Relaxed structures: Pd6MnNiS8

A uniaxial stress strained Pd6MnNiS8 along [100]. Positive strain is tensile. Indices refer to the conventional cell of the ordered crystal (P2/m). The atoms and the rest of the lattice relaxed, so that the only stress is the imposed one.

Pd6MnNiS8 (P2/m), -0.5% uniaxial strain along [100], spin-polarized, relaxed in r2SCAN (VASP):
{"group": "P2/m", "cell": {"a": 6.354, "b": 6.617, "c": 6.542, "beta": 92.53}, "sites": [["Mn", "1c", 0, 0, 0.5], ["Ni", "1e", 0.5, 0.5, 0], ["Pd", "2i", 0, 0.2561, 0], ["Pd", "2m", 0.4681, 0, 0.2572], ["Pd", "2n", 0.2628, 0.5, 0.5448], ["S", "4o", 0.1967, 0.2337, 0.3135], ["S", "4o", 0.3143, 0.2757, 0.82]]}

Pd6MnNiS8 (P2/m), -0.5% uniaxial strain along [100], spin-polarized, relaxed in PBEsol (VASP):
{"group": "P2/m", "cell": {"a": 6.265, "b": 6.565, "c": 6.453, "beta": 92.24}, "sites": [["Mn", "1c", 0, 0, 0.5], ["Ni", "1e", 0.5, 0.5, 0], ["Pd", "2i", 0, 0.2526, 0], ["Pd", "2m", 0.4699, 0, 0.2604], ["Pd", "2n", 0.2623, 0.5, 0.5412], ["S", "4o", 0.1944, 0.231, 0.3147], ["S", "4o", 0.3146, 0.2764, 0.8186]]}

Pd6MnNiS8 (P2/m), +0.5% uniaxial strain along [100], spin-polarized, relaxed in r2SCAN (VASP):
{"group": "P2/m", "cell": {"a": 6.418, "b": 6.601, "c": 6.513, "beta": 92.2}, "sites": [["Mn", "1c", 0, 0, 0.5], ["Ni", "1e", 0.5, 0.5, 0], ["Pd", "2i", 0, 0.2555, 0], ["Pd", "2m", 0.467, 0, 0.2567], ["Pd", "2n", 0.2632, 0.5, 0.5448], ["S", "4o", 0.1965, 0.2335, 0.3131], ["S", "4o", 0.3146, 0.2752, 0.8207]]}

Pd6MnNiS8 (P2/m), +0.5% uniaxial strain along [100], spin-polarized, relaxed in PBEsol (VASP):
{"group": "P2/m", "cell": {"a": 6.328, "b": 6.55, "c": 6.42, "beta": 91.87}, "sites": [["Mn", "1c", 0, 0, 0.5], ["Ni", "1e", 0.5, 0.5, 0], ["Pd", "2i", 0, 0.2517, 0], ["Pd", "2m", 0.4689, 0, 0.2594], ["Pd", "2n", 0.2631, 0.5, 0.5412], ["S", "4o", 0.1945, 0.2308, 0.3142], ["S", "4o", 0.3149, 0.2759, 0.8194]]}

Pd6MnNiS8 (P2/m), +1% uniaxial strain along [100], spin-polarized, relaxed in r2SCAN (VASP):
{"group": "P2/m", "cell": {"a": 6.45, "b": 6.593, "c": 6.498, "beta": 92.03}, "sites": [["Mn", "1c", 0, 0, 0.5], ["Ni", "1e", 0.5, 0.5, 0], ["Pd", "2i", 0, 0.2552, 0], ["Pd", "2m", 0.4665, 0, 0.2565], ["Pd", "2n", 0.2634, 0.5, 0.5449], ["S", "4o", 0.1964, 0.2334, 0.3129], ["S", "4o", 0.3148, 0.275, 0.821]]}

Pd6MnNiS8 (P2/m), +1% uniaxial strain along [100], spin-polarized, relaxed in PBEsol (VASP):
{"group": "P2/m", "cell": {"a": 6.359, "b": 6.542, "c": 6.403, "beta": 91.69}, "sites": [["Mn", "1c", 0, 0, 0.5], ["Ni", "1e", 0.5, 0.5, 0], ["Pd", "2i", 0, 0.2513, 0], ["Pd", "2m", 0.4684, 0, 0.2589], ["Pd", "2n", 0.2635, 0.5, 0.5412], ["S", "4o", 0.1946, 0.2307, 0.314], ["S", "4o", 0.315, 0.2757, 0.8199]]}

Pd6MnNiS8 (P2/m), +1% uniaxial strain along [100], other dimensions held, spin-polarized, relaxed in r2SCAN (VASP):
{"group": "P2/m", "cell": {"a": 6.45, "b": 6.61, "c": 6.527, "beta": 92.4}, "sites": [["Mn", "1c", 0, 0, 0.5], ["Ni", "1e", 0.5, 0.5, 0], ["Pd", "2i", 0, 0.2555, 0], ["Pd", "2m", 0.4669, 0, 0.2564], ["Pd", "2n", 0.2631, 0.5, 0.5453], ["S", "4o", 0.1968, 0.2332, 0.3133], ["S", "4o", 0.3143, 0.2751, 0.8211]]}

Pd6MnNiS8 (P2/m), +1% uniaxial strain along [100], other dimensions held, spin-polarized, relaxed in PBEsol (VASP):
{"group": "P2/m", "cell": {"a": 6.359, "b": 6.557, "c": 6.437, "beta": 92.07}, "sites": [["Mn", "1c", 0, 0, 0.5], ["Ni", "1e", 0.5, 0.5, 0], ["Pd", "2i", 0, 0.2516, 0], ["Pd", "2m", 0.4688, 0, 0.259], ["Pd", "2n", 0.2629, 0.5, 0.5418], ["S", "4o", 0.1948, 0.2304, 0.3144], ["S", "4o", 0.3145, 0.2758, 0.82]]}
